Relaxed crystal structures

Ni5ZrO4(BO3)2 (Pmc21), relaxed in r2SCAN:
{"group": "Pmc2_1", "cell": {"a": 3.109, "b": 9.18, "c": 12.358}, "sites": [["Ni", "2a", 0, 0.2312, 0], ["Ni", "2a", 0, 0.2354, 0.2768], ["Ni", "2a", 0, 0.2389, 0.5683], ["Ni", "2b", 0.5, 0.0106, 0.167], ["Ni", "2b", 0.5, 0.2386, 0.7775], ["Zr", "2b", 0.5, 0.4888, 0.3971], ["B", "2b", 0.5, 0.0291, 0.4221], ["B", "2b", 0.5, 0.4749, 0.1411], ["O", "2a", 0, 0.138, 0.707], ["O", "2a", 0, 0.141, 0.1378], ["O", "2a", 0, 0.3503, 0.4276], ["O", "2a", 0, 0.3659, 0.857], ["O", "2b", 0.5, 0.1023, 0.5194], ["O", "2b", 0.5, 0.1042, 0.325], ["O", "2b", 0.5, 0.1228, 0.9221], ["O", "2b", 0.5, 0.3762, 0.6379], ["O", "2b", 0.5, 0.3956, 0.0457], ["O", "2b", 0.5, 0.399, 0.2379]]}

Ni5ZrO4(BO3)2 (Pnma), relaxed in r2SCAN:
{"group": "Pnma", "cell": {"a": 9.278, "b": 6.101, "c": 12.326}, "sites": [["Ni", "4a", 0, 0, 0], ["Ni", "8d", 1.0016, 0.994, 0.2833], ["Ni", "4c", 0.5051, 0.25, 0.999], ["Ni", "4c", 0.7603, 0.25, 0.8865], ["Zr", "4c", 0.2391, 0.25, 0.1173], ["B", "4c", 0.2782, 0.25, 0.3653], ["B", "4c", 0.726, 0.25, 0.6448], ["O", "8d", 0.1012, -0.0016, 0.1442], ["O", "8d", 0.39, 0.003, 0.0754], ["O", "4c", 0.1509, 0.25, 0.9535], ["O", "4c", 0.8533, 0.25, 0.0386], ["O", "4c", 0.3552, 0.25, 0.2679], ["O", "4c", 0.6511, 0.25, 0.7409], ["O", "4c", 0.13, 0.25, 0.3592], ["O", "4c", 0.8747, 0.25, 0.6429]]}

Fe3B7O13I (R3c), relaxed in r2SCAN:
{"group": "R3c", "cell": {"a": 8.661, "c": 21.166}, "sites": [["Fe", "18b", 0.0237, 0.5121, 0], ["B", "6a", 0, 0, 0.1034], ["B", "18b", 0.0044, 0.5007, 0.2519], ["B", "18b", 0.0994, 0.2023, 0.474], ["O", "6a", 0, 0, 0.49], ["O", "18b", 0.0008, 0.1591, 0.6069], ["O", "18b", 0.0229, 0.2224, 0.9151], ["O", "18b", 0.0302, 0.4442, 0.6907], ["O", "18b", 0.0768, 0.3787, 0.1321], ["I", "6a", 0, 0, 0.2585]]}
